Relaxed crystal structures

YbPtSn (P-62m), relaxed in r2SCAN:
{"group": "P-62m", "cell": {"a": 7.455, "c": 4.025}, "sites": [["Yb", "3f", 0.4071, 0, 0], ["Pt", "1a", 0, 0, 0], ["Pt", "2d", "1/3", "2/3", 0.5], ["Sn", "3g", 0.7403, 0, 0.5]]}

SrCdSn (P-62m), relaxed in r2SCAN:
{"group": "P-62m", "cell": {"a": 7.891, "c": 4.876}, "sites": [["Sr", "3f", 0.425, 0, 0], ["Sn", "1a", 0, 0, 0], ["Sn", "2d", "1/3", "2/3", 0.5], ["Cd", "3g", 0.7485, 0, 0.5]]}

LuPtSn (P-62m), relaxed in r2SCAN:
{"group": "P-62m", "cell": {"a": 7.409, "c": 3.937}, "sites": [["Lu", "3f", 0.4029, 0, 0], ["Pt", "1a", 0, 0, 0], ["Pt", "2d", "1/3", "2/3", 0.5], ["Sn", "3g", 0.7384, 0, 0.5]]}

BaCdSn (P-62m), relaxed in r2SCAN:
{"group": "P-62m", "cell": {"a": 8.137, "c": 5.109}, "sites": [["Ba", "3f", 0.4248, 0, 0], ["Sn", "1a", 0, 0, 0], ["Sn", "2d", "1/3", "2/3", 0.5], ["Cd", "3g", 0.7491, 0, 0.5]]}

Ba6Sn2Bi (P-62m), relaxed in r2SCAN:
{"group": "P-62m", "cell": {"a": 9.292, "c": 5.391}, "sites": [["Ba", "3f", 0.4146, 0, 0], ["Bi", "1a", 0, 0, 0], ["Sn", "2d", "1/3", "2/3", 0.5], ["Ba", "3g", 0.7343, 0, 0.5]]}

Ba6HgSn2 (P-62m), relaxed in PBE:
{"group": "P-62m", "cell": {"a": 9.308, "c": 5.334}, "sites": [["Ba", "3f", 0.417, 0, 0], ["Hg", "1a", 0, 0, 0], ["Sn", "2d", "1/3", "2/3", 0.5], ["Ba", "3g", 0.7375, 0, 0.5]]}

LaPtSn (P-62m), relaxed in r2SCAN:
{"group": "P-62m", "cell": {"a": 7.69, "c": 4.202}, "sites": [["La", "3f", 0.4146, 0, 0], ["Pt", "1a", 0, 0, 0], ["Pt", "2d", "1/3", "2/3", 0.5], ["Sn", "3g", 0.7523, 0, 0.5]]}

AcPtSn (P-62m), relaxed in r2SCAN:
{"group": "P-62m", "cell": {"a": 7.9, "c": 4.29}, "sites": [["Ac", "3f", 0.4174, 0, 0], ["Pt", "1a", 0, 0, 0], ["Pt", "2d", "1/3", "2/3", 0.5], ["Sn", "3g", 0.7605, 0, 0.5]]}

Ac3PdPt2Sn3 (P-62m), relaxed in r2SCAN:
{"group": "P-62m", "cell": {"a": 7.903, "c": 4.301}, "sites": [["Ac", "3f", 0.4189, 0, 0], ["Pd", "1a", 0, 0, 0], ["Pt", "2d", "1/3", "2/3", 0.5], ["Sn", "3g", 0.7617, 0, 0.5]]}

Ac3IrPt2Sn3 (P-62m), relaxed in r2SCAN:
{"group": "P-62m", "cell": {"a": 7.857, "c": 4.276}, "sites": [["Ac", "3f", 0.4173, 0, 0], ["Ir", "1a", 0, 0, 0], ["Pt", "2d", "1/3", "2/3", 0.5], ["Sn", "3g", 0.764, 0, 0.5]]}

La3IrPt2Sn3 (P-62m), relaxed in r2SCAN:
{"group": "P-62m", "cell": {"a": 7.662, "c": 4.184}, "sites": [["La", "3f", 0.4134, 0, 0], ["Ir", "1a", 0, 0, 0], ["Pt", "2d", "1/3", "2/3", 0.5], ["Sn", "3g", 0.7563, 0, 0.5]]}

LaPdSn (P-62m), relaxed in PBE:
{"group": "P-62m", "cell": {"a": 7.732, "c": 4.231}, "sites": [["La", "3f", 0.4144, 0, 0], ["Pd", "1a", 0, 0, 0], ["Pd", "2d", "1/3", "2/3", 0.5], ["Sn", "3g", 0.752, 0, 0.5]]}

Ba3Ca3HgSn2 (P-62m), relaxed in PBE:
{"group": "P-62m", "cell": {"a": 8.704, "c": 5.281}, "sites": [["Ba", "3f", 0.4169, 0, 0], ["Hg", "1a", 0, 0, 0], ["Sn", "2d", "1/3", "2/3", 0.5], ["Ca", "3g", 0.7447, 0, 0.5]]}

La3PdPt2Sn3 (P-62m), relaxed in r2SCAN:
{"group": "P-62m", "cell": {"a": 7.699, "c": 4.203}, "sites": [["La", "3f", 0.4162, 0, 0], ["Pd", "1a", 0, 0, 0], ["Pt", "2d", "1/3", "2/3", 0.5], ["Sn", "3g", 0.7534, 0, 0.5]]}
